Relaxed point defects in GdAlO3 (Pnma)

Each is one defect in a periodic cell, named by the atoms that it adds and removes. Nearby atoms may have rearranged, and its site needn't be the most stable one. Unless it was free, the lattice is the bulk crystal's, which may come from another functional.

One interstitial H atom (Al4Gd4HO12), relaxed in r2SCAN with the lattice free:
21
Lattice="0.0711 0 5.1777 5.1739 0.0001 0.0722 0.0001 7.8318 0" pbc="T T T"
Al 0 0.017 0.027
Gd 2.604 1.758 0.037
O 5.157 1.982 0.098
Al 5.098 3.934 0.079
O 5.161 5.883 0.097
H 2.361 3.933 0.28
O 1.644 3.932 0.996
O 3.672 0.015 1.152
O 1.101 0.019 1.54
O 4.221 3.934 1.728
Al 2.612 0.018 2.642
O 2.616 1.983 2.656
Gd 5.204 1.961 2.683
Al 2.633 3.933 2.717
O 2.612 5.883 2.657
Gd 5.205 5.905 2.683
O 0.984 3.931 3.595
O 4.124 0.017 3.763
O 1.56 0.019 4.144
O 3.515 3.933 4.373
Gd 2.674 6.109 5.213
